Relaxed crystal structures

CuAlO2 (R-3m), relaxed in r2SCAN:
{"group": "R-3m", "cell": {"a": 2.803, "c": 16.269}, "sites": [["Cu", "3a", 0, 0, 0], ["Al", "3b", 0, 0, 0.5], ["O", "6c", 0, 0, 0.2278]]}
